Relaxed structures: amorphous Al74Si26 oxynitride with 11% N

A learned potential made each cell by melting and quenching, and DFT then relaxed it at 0 K.

A cell of the glass, with its volume free (Al28N6O53Si10), relaxed in r2SCAN+rVV10:
97
Lattice="10.3267 0 0 0 10.3267 0 0 0 10.3267" pbc="T T T"
Si 2.112 5.949 0.012
O 7.794 2.197 0.223
O 5.048 1.048 0.428
O 9.739 4.687 0.402
O 6.627 4.759 0.366
Si 3.908 2.275 0.512
O 3.628 6.156 0.48
O 0.109 2.229 0.744
O 4.603 3.732 0.787
Al 0.996 3.761 0.939
N 9.336 0.047 0.962
O 6.736 9.249 0.968
O 8.045 6.884 1.055
Al 8.488 8.68 1.102
Al 1.161 0.764 1.252
Si 8.946 1.727 1.263
N 2.539 2.184 1.44
O 1.323 5.73 1.542
Al 9.691 6.091 1.513
O 1.855 9.438 1.591
Al 5.963 0.346 1.881
Al 6.053 3.853 1.874
O 9.937 7.83 1.909
O 6.03 2.205 2.482
O 8.701 2.356 2.749
Al 0.985 8.423 2.716
O 4.805 9.72 2.92
O 0.983 1.013 3.044
O 1.042 3.867 3.008
O 9.149 5.308 2.951
Al 2.081 2.461 3.213
O 2.347 7.442 3.208
Al 2.067 5.65 3.283
O 7.129 0.261 3.414
N 6.271 4.872 3.374
O 3.521 4.754 3.643
Al 7.299 1.999 3.749
Al 3.783 8.437 3.67
Al 7.759 5.769 3.961
O 4.758 7.07 3.981
Al 10.092 4.465 4.198
Si 4.902 5.486 4.175
O 7.787 7.449 4.321
O 0.529 9.096 4.293
Al 1.666 0.203 4.438
Al 5.756 10.121 4.408
O 0.92 5.756 4.719
O 3.131 9.664 4.837
N 2.309 1.916 4.979
O 5.253 1.335 5.134
O 8.659 4.955 5.291
O 10.154 2.998 5.445
O 7.359 2.636 5.518
Si 7.494 8.288 5.675
N 5.996 8.993 5.719
O 8.622 9.544 5.703
O 5.096 5.291 5.842
Si 10.174 9.306 5.773
Al 3.694 1.219 5.97
O 0.603 0.444 6.083
Si 1.047 2.111 6.099
Al 8.665 3.567 6.288
Al 5.813 2.461 6.435
Al 1.084 6.352 6.387
O 0.319 8.051 6.709
O 4.119 2.811 6.811
O 2.616 5.651 6.795
O 7.854 7.468 7.006
Si 4.191 5.897 7.079
Al 5.059 9 7.226
O 4.028 0.174 7.367
O 1.483 2.696 7.493
O 4.412 7.415 7.488
O 10.308 5.805 7.619
O 8.84 3.425 8.041
Al 9.214 7.256 8.027
O 6.349 1.928 8.067
Al 2.945 3.504 8.177
O 4.404 4.866 8.399
O 9.1 0.727 8.535
O 5.942 9.617 8.672
Al 4.964 0.851 8.82
Al 7.97 2.022 8.82
Al 9.962 4.666 8.944
O 8.411 5.926 9.008
O 3.654 2.182 9.223
O 9.247 8.52 9.417
N 1.709 4.45 9.562
Si 9.782 10.082 9.604
O 1.108 10.214 9.685
O 5.964 6.888 9.774
O 1.512 7.337 9.769
Al 4.896 5.265 10.067
Al 5.559 8.619 10.065
O 3.893 9.008 10.108
Si 7.345 6.112 10.171
Al 2.217 8.879 10.234

A cell of the glass, with its volume free (Al29N7O53Si10), relaxed in r2SCAN+rVV10:
99
Lattice="10.3406 0 0 0 10.3406 0 0 0 10.3406" pbc="T T T"
O 9.935 6.255 0.063
O 9.351 3.724 0.187
Si 8.23 0.538 0.347
O 7.434 1.984 0.43
O 1.572 3.412 0.533
O 4.444 5.36 0.506
Al 6.788 8.297 0.47
O 4.195 2.584 0.66
O 7.218 6.63 0.733
Al 1.477 1.675 0.845
Al 5.922 2.974 0.913
O 3.725 9.292 1.306
Al 8.734 6.213 1.497
O 10.333 1.768 1.804
O 8.55 10.278 1.816
Al 9.549 3.377 2.089
O 6.509 8.879 2.082
O 2.538 1.217 2.212
Al 4.73 5.094 2.278
O 3.164 4.239 2.496
O 8.578 4.807 2.477
O 0.929 6.36 2.474
Al 3.916 2.449 2.556
N 5.7 3.557 2.636
O 9.088 7.64 2.557
Al 4.974 9.545 2.56
O 0.97 9.054 2.75
O 5.283 0.937 2.833
O 5.405 6.469 3.049
Al 9.389 0.972 3.107
Al 2.387 9.976 3.08
O 8.394 2.478 3.172
Si 0.325 7.663 3.221
Al 7.947 8.908 3.202
Al 1.913 5.174 3.274
O 0.615 3.899 3.485
Al 7.2 3.742 3.664
O 3.815 9.112 3.784
O 9.003 9.981 4.239
O 3.833 2.326 4.443
Al 5.424 1.577 4.498
O 2.743 6.028 4.493
Si 6.12 6.745 4.463
N 6.937 8.217 4.592
O 10.329 1.637 4.651
O 7.183 5.351 4.662
O 2.151 0.197 4.788
O 0.201 7.445 4.829
Si 0.323 3.216 4.924
O 6.612 2.666 5.245
O 5.274 0.087 5.515
Al 2.624 1.696 5.534
Al 3.56 9.629 5.541
O 5.069 6.518 5.667
Si 3.436 6.571 5.844
Al 6.769 9.512 5.838
Al 9.615 0.412 5.876
O 1.719 3.194 5.888
N 9.518 3.94 5.904
Al 8.456 5.411 5.851
O 7.872 0.546 6.335
O 3.112 8.132 6.279
Al 10.173 7.782 6.498
N 8.536 6.941 6.712
Al 7.055 2.073 6.906
O 3.145 0.817 6.951
O 10.271 9.489 6.998
N 2.89 5.678 7.142
O 10.301 1.566 7.239
Si 9.714 3.093 7.428
Al 2.221 4.084 7.503
O 6.561 8.846 7.516
Si 7.405 7.388 7.851
O 5.878 1.434 7.997
N 8.171 3.086 8.05
O 0.512 7.077 8.074
O 0.511 3.958 8.249
O 6.38 6.28 8.317
Al 2.287 6.708 8.478
Al 3.319 1.295 8.634
O 3.207 3.103 8.61
Al 5.985 10.188 8.615
Al 0.284 0.096 8.687
O 8.353 7.886 9.14
O 2.758 8.093 9.346
O 4.319 10.205 9.252
Si 9.967 7.592 9.401
O 1.748 0.912 9.538
O 9.318 0.857 9.59
O 2.091 5.389 9.641
Si 7.927 3.317 9.707
O 0.228 8.99 9.802
Al 0.535 4.594 9.973
Al 5.964 5.81 9.958
O 5.285 7.943 10.012
O 7.044 9.917 10.041
N 6.585 4.145 10.069
Si 3.905 8.825 10.12
Al 3.228 4.046 10.297

A cell of the glass, with its volume free (Al28N6O53Si10), relaxed in r2SCAN+rVV10:
97
Lattice="10.3158 0 0 0 10.3158 0 0 0 10.3158" pbc="T T T"
Al 1.309 5.21 0.196
Al 5.901 10.247 0.187
Al 6.538 2.424 0.314
O 0.635 3.578 0.301
O 9.782 8.871 0.348
O 6.566 8.664 0.402
Si 0.259 10.248 0.426
Al 4.173 4.555 0.511
O 3.369 7.561 0.464
Al 9.686 7.172 0.668
N 8.19 3.337 0.921
O 4.284 9.85 0.969
O 1.741 9.945 1.03
Si 3.026 0.613 1.084
O 9.986 1.204 1.176
O 5.286 3.395 1.192
N 8.156 6.604 1.429
O 6.72 0.924 1.501
O 0.682 6.294 1.466
O 2.79 4.91 1.575
Al 9.914 2.887 1.703
Si 7.13 7.893 1.658
Al 8.031 4.869 1.949
Al 4.097 8.265 1.918
O 3.354 1.311 2.463
O 5.685 7.426 2.474
Al 1.988 6.082 2.612
O 7.878 8.969 2.71
Al 5.722 3.309 2.899
O 9.37 4.26 2.948
O 2.696 7.616 2.896
O 1.079 2.869 2.969
O 6.609 4.824 3.05
Al 7.518 0.596 3.084
Al 2.742 2.539 3.435
O 4.153 3.639 3.572
O 6.628 2.096 3.832
O 4.204 9.24 3.768
O 9.158 0.843 3.879
Al 6.034 6.278 3.852
Al 0.327 4.018 4.05
O 1.397 9.993 4.07
O 1.352 5.489 4.205
Al 2.546 8.715 4.255
Al 7.998 8.528 4.477
O 6.757 9.872 4.599
Si 10.259 10.298 4.703
O 4.584 5.992 4.77
N 7.303 6.957 4.992
Si 5.168 9.743 4.966
O 9.571 8.889 5.106
O 2.628 2.778 5.182
Al 3.984 4.254 5.231
O 4.734 0.863 5.487
Al 6.072 1.987 5.532
O 0.107 3.405 5.682
O 2.539 7.651 5.671
Al 1.684 6.136 5.855
O 5.445 3.566 6.004
O 0.484 0.7 6.218
O 4.984 8.625 6.174
Al 1.413 2.268 6.306
Al 4.267 6.842 6.395
Si 7.394 6.296 6.528
O 7.93 4.717 6.646
N 3.087 5.202 6.599
O 7.021 1.616 6.912
O 0.222 5.825 6.896
Al 9.568 4.224 6.952
O 5.873 5.994 7.149
Al 6.012 4.187 7.618
O 8.375 7.087 7.584
O 8.609 9.963 7.571
Al 10.304 9.983 7.672
O 0.498 8.324 7.795
Al 4.613 9.287 7.82
N 2.074 2.806 7.931
O 3.502 0.242 8.008
Si 2.95 4.274 8.007
Si 9.95 7.003 7.977
Si 7.395 0.542 8.056
O 4.034 7.59 8.177
O 9.78 3.201 8.347
O 4.414 3.551 8.41
O 6.152 9.842 8.505
Al 3.808 1.767 8.776
O 6.896 3.71 9.009
O 0.472 0.585 9.162
N 2.705 5.332 9.329
O 7.828 1.371 9.41
Al 1.03 2.342 9.367
Al 8.447 3.091 9.444
O 10.165 6.297 9.446
Si 3.85 6.697 9.549
O 5.247 1.466 9.799
O 5.112 5.81 10.052
O 2.688 1.764 10.243

A cell of the glass, with its volume free (Al29N7O53Si10), relaxed in r2SCAN+rVV10:
99
Lattice="10.4024 0 0 0 10.4024 0 0 0 10.4024" pbc="T T T"
Si 7.212 6.795 0.147
Al 7.546 10.302 0.105
O 0.481 1.399 0.206
Al 4.153 5.953 0.206
O 5.854 0.703 0.257
O 9.397 4.249 0.352
O 4.051 7.671 0.714
O 6.574 8.258 0.664
O 9.1 9.359 0.666
O 3.071 4.849 0.964
Si 9.872 5.622 1.005
O 8.444 6.597 1.338
O 1.818 2.915 1.488
Si 5.276 8.126 1.731
Si 0.88 1.595 1.908
Al 5.75 0.727 2.014
O 7.541 0.659 1.984
Al 8.896 8.326 2.082
O 1.015 10.371 2.077
O 9.7 2.197 2.155
Al 1.967 4.497 2.28
O 4.934 9.565 2.323
N 0.414 5.46 2.408
O 5.47 6.802 2.65
Si 8.666 1.265 2.975
O 10.233 8.015 3.145
O 7.546 8.723 3.057
N 5.124 1.538 3.458
O 6.387 4.428 3.542
Si 0.599 6.655 3.618
O 1.342 1.71 3.692
O 9.533 0.221 3.884
O 2.604 4.189 3.892
Si 6.051 5.934 3.947
Al 1.035 10.275 3.918
Al 6.233 2.787 4.146
N 2.184 6.897 4.098
O 7.885 1.964 4.244
O 2.836 9.797 4.185
Al 4.536 10.31 4.168
Si 7.098 8.494 4.591
O 7.186 6.825 4.692
O 5.563 8.939 4.746
Al 1.968 2.841 4.86
Al 3.077 5.563 4.893
O 4.82 5.927 5.037
O 10.121 6.359 5.066
Al 2.444 8.363 5.165
Al 8.721 0.7 5.526
Al 9.733 8.09 5.715
N 0.838 9.131 5.652
N 8.149 9.195 5.751
O 3.273 2.517 5.925
O 5.893 2.882 5.914
O 4.666 0.328 6.015
O 0.874 3.63 6.061
Al 10.03 4.932 6.217
O 10.302 1.191 6.251
O 8.442 4.351 6.314
O 3.616 8.034 6.442
Si 4.641 1.912 6.457
O 3.001 5.541 6.638
Al 4.689 6.532 6.798
O 7.828 1.454 6.905
Al 7.399 3.185 6.994
Al 4.795 9.236 7.02
Al 0.692 10.269 7.109
O 5.973 7.9 7.287
O 9.323 7.709 7.379
Al 0.898 2.52 7.555
Al 7.664 8.438 7.649
O 0.371 5.618 7.737
O 1.917 1.008 7.766
O 5.37 5.262 7.764
O 4.94 1.721 7.991
Al 2.106 5.316 8.106
Al 8.675 0.938 8.363
O 9.802 2.562 8.451
O 10.021 10.179 8.526
O 7.023 3.514 8.693
Al 9.753 6.688 8.72
O 4.08 9.478 8.657
O 7.491 9.821 8.743
O 1.985 3.676 8.799
Al 2.743 0.256 9.134
Si 5.876 4.553 9.095
O 3.12 6.444 9.152
O 8.021 6.97 9.173
Al 3.127 8.205 9.606
Al 5.031 1.839 9.657
O 4.684 3.597 9.834
N 1.76 9.271 9.776
O 8.283 1.434 10.026
O 3.349 1.543 10.174
Al 9.565 2.609 10.211
Al 2.834 3.256 10.338
O 0.146 6.558 10.264
Al 0.228 10.002 10.308
N 5.976 5.691 10.378

A cell of the glass, with its volume free (Al28N6O53Si10), relaxed in r2SCAN+rVV10:
97
Lattice="10.2697 0 0 0 10.2697 0 0 0 10.2697" pbc="T T T"
O 1.181 1.186 0.198
N 4.006 2.013 0.333
O 2.185 6.806 0.299
Al 5.749 2.545 0.405
Si 3.558 3.649 0.407
O 5.122 4.296 0.392
Al 3.731 7.716 0.49
Al 2.871 0.629 0.551
O 10.174 3.799 0.566
N 5.318 8.654 0.985
O 9.835 9.596 1.419
O 2.71 4.276 1.637
O 0.303 6.18 1.562
O 9.026 1.891 1.814
Al 2.064 5.998 1.922
Al 0.564 0.836 1.952
O 6.276 2.194 2.049
Si 9.833 3.306 2.043
O 2.325 0.312 2.233
O 7.495 6 2.223
O 3.4 7.187 2.318
Al 9.193 6.173 2.612
O 0.88 2.585 2.735
Al 5.913 8.825 2.717
Al 7.654 1.358 2.803
Si 9.104 9.237 2.929
N 7.501 9.798 2.944
O 9.259 4.379 3.189
O 3.541 2.392 3.41
Al 5.254 2.795 3.434
Al 2.195 3.577 3.43
Si 6.428 5.838 3.421
O 5.519 4.504 3.479
O 10.128 0.162 3.592
O 1.956 5.36 3.59
O 5.709 7.27 3.581
N 9.497 7.717 3.626
Al 3.313 0.599 3.68
O 4.292 9.318 3.659
Si 3.476 7.824 3.847
O 1.891 8.319 4.04
O 7.949 2.362 4.279
O 5.559 1.529 4.617
Si 0.493 7.903 4.781
O 7.334 5.639 4.878
Al 8.276 4.022 4.973
O 3.598 6.82 5.125
O 2.292 0.638 5.177
Al 0.47 0.326 5.262
O 1.792 3.705 5.273
Al 2.293 5.545 5.339
Al 6.94 1.728 5.624
O 0.773 6.548 5.707
O 0.114 9.028 5.866
O 10.009 1.644 6.024
O 6.458 8.52 5.976
O 9.574 4.433 6.11
Al 6.886 6.844 6.247
Al 0.493 3.138 6.319
O 7.259 3.236 6.463
O 4.364 10.157 6.486
Si 3.046 0.81 6.689
O 3.447 2.324 6.934
O 6.924 0.569 7.039
O 2.918 5.277 7.021
Al 9.923 5.967 6.969
Si 5.777 9.563 6.951
O 5.568 6.32 7.242
O 8.374 6.774 7.221
Al 3.866 6.722 7.546
O 2.743 8.027 7.602
Al 3.478 3.802 7.772
N 1.946 0.325 7.867
O 0.629 2.956 8.117
Al 6.773 3.526 8.091
O 5.125 4.035 8.216
O 5.556 9.17 8.5
Si 2.109 9.079 8.598
Al 7.659 0.712 8.713
N 0.01 5.744 8.746
Al 0.677 1.3 8.756
O 9.378 0.528 8.883
O 7.41 4.839 9.008
Al 8.377 6.35 9.051
Al 5.702 5.619 9.156
O 0.669 8.63 9.243
O 6.858 2.161 9.296
O 4.272 6.641 9.348
O 2.596 4.018 9.368
Al 0.74 4.213 9.37
O 6.768 7.083 9.527
Si 6.248 8.579 9.892
O 7.548 9.628 9.859
O 3.026 9.303 9.991
Al 9.372 9.256 9.991
Al 0.501 6.947 10.122
O 9.06 7.519 10.227
